HfNi4Li (F-43m)

HfNi4Li was derived from HfNi4Au (F-43m; itself a constructed crystal) by replacing Au by Li.

How was it computed?
Structure relaxed by r2SCAN in our DFT code. Relaxed separately: the hybrid HSE06 (our DFT code) and PBEsol (our DFT code).

Computing times, on virtual CPUs of a shared AMD EPYC server
Method | k-points | One run
r2SCAN (our DFT code) | 10×10×10 | 34 s on 1 CPU
PBEsol (our DFT code) | 10×10×10 | 21 s on 1 CPU
TM (VASP) | 10×10×10 | not given
r2SCAN+rVV10 (our DFT code) | 10×10×10 | 28 s on 1 CPU
HISS+SOC (our DFT code) | 8×8×8 | 2.2 min on 16 CPUs
HSE06 (our DFT code) | 8×8×8 | 39 s on 6 CPUs
PBEsol+DMFT (w2dynamics) | 16×16×16 | not given
One run is the wall time to compute the 6-atom cell from scratch, at fixed geometry with those k-points, plus any analysis of its bands, orbitals and charges, which differs between methods. DMFT's k-points and times are for primitive cells, which can have fewer atoms, and one run covers its bands and all the iterations of its loop.

The properties listed below are for a state with no moment on Ni. HSE06 tends to make a metal's bands too wide and its moments too large, so a GGA is often nearer to measurement. The density of states is a broadened average over interpolated bands, and can be 20% or more from the value at the Fermi level itself.

What does the calculation predict?
Property | r2SCAN | HSE06 | PBEsol
Formation energy (eV/atom) | −0.322 | −0.243 | −0.359
Volume per atom (Å³) | 12.45 | 12.49 | 12.33
Bulk modulus (GPa) | 168 | 161 | 170
Density of states at E_F (states/eV per atom) | 0.81 | 0.43 | 0.86
Shear modulus (GPa) | 80 | 77 | 82
Debye temperature from elasticity (K) | 420 | 411 | 424

It has no band gap in r2SCAN, and the states at the Fermi level are mainly Ni d. It has none in HISS+SOC or HSE06 either. The machine-learned potential SevenNet-l3i5 disagrees on the shear modulus, giving 54 GPa. Dynamical mean-field theory (PBEsol+DMFT in w2dynamics; U = 8.5 eV and J = 0.93 eV on Ni d) describes the paramagnet at 600 K. Such results depend on U and J. The paramagnet is a Fermi liquid. It has a mass enhancement of 1.4 and no large unscreened d moment.

What is known of its stability?
At 0 K, PBEsol finds no imaginary vibration at the zone centre.

Where are the atoms?
The crystal is cubic (F-43m). Its primitive cell in JSON:
{"lattice_angstrom": [[0.0, 3.3429, 3.3429], [3.3429, 0.0, 3.3429], [3.3429, 3.3429, 0.0]], "species": ["Ni", "Ni", "Ni", "Ni", "Hf", "Li"], "fractional": [[0.3758, 0.8726, 0.3758], [0.3758, 0.3758, 0.8726], [0.3758, 0.3758, 0.3758], [0.8726, 0.3758, 0.3758], [0.0, 0.0, 0.0], [0.75, 0.75, 0.75]]}